Relaxed crystal structures

ZrVW (Imma), relaxed in r2SCAN+rVV10:
{"group": "Imma", "cell": {"a": 5.262, "b": 5.315, "c": 7.433}, "sites": [["Zr", "4e", 0, 0.25, 0.6251], ["V", "4a", 0, 0, 0], ["W", "4c", 0.25, 0.25, 0.25]]}

ScWOs (Imma), relaxed in r2SCAN+rVV10:
{"group": "Imma", "cell": {"a": 5.249, "b": 5.505, "c": 7.174}, "sites": [["Sc", "4e", 0, 0.25, 0.6307], ["W", "4c", 0.25, 0.25, 0.25], ["Os", "4a", 0, 0, 0]]}

ScWOs (Cmcm), relaxed in r2SCAN+rVV10:
{"group": "Cmcm", "cell": {"a": 5.225, "b": 9.102, "c": 8.698}, "sites": [["Sc", "8f", 0, 0.3332, 0.0609], ["W", "8g", 0.2524, 0.082, 0.25], ["Os", "4a", 0, 0, 0], ["Os", "4c", 0, 0.8213, 0.25]]}

TiWRe (Cmcm), relaxed in r2SCAN+rVV10:
{"group": "Cmcm", "cell": {"a": 3.116, "b": 13.423, "c": 4.371}, "sites": [["Ti", "4c", 0, 0.0798, 0.25], ["W", "4c", 0, 0.7547, 0.25], ["Re", "4c", 0, 0.4145, 0.25]]}

TiWRe (I4mm), relaxed in r2SCAN+rVV10:
{"group": "I4mm", "cell": {"a": 3.104, "c": 9.507}, "sites": [["Ti", "2a", 0, 0, 0], ["W", "2a", 0, 0, 0.325], ["Re", "2a", 0, 0, 0.6669]]}

W (Im-3m), relaxed in r2SCAN+rVV10:
{"group": "Im-3m", "cell": {"a": 3.161}, "sites": [["W", "2a", 0, 0, 0]]}

Re (P63/mmc), relaxed in r2SCAN+rVV10:
{"group": "P6_3/mmc", "cell": {"a": 2.752, "c": 4.452}, "sites": [["Re", "2c", "1/3", "2/3", 0.25]]}
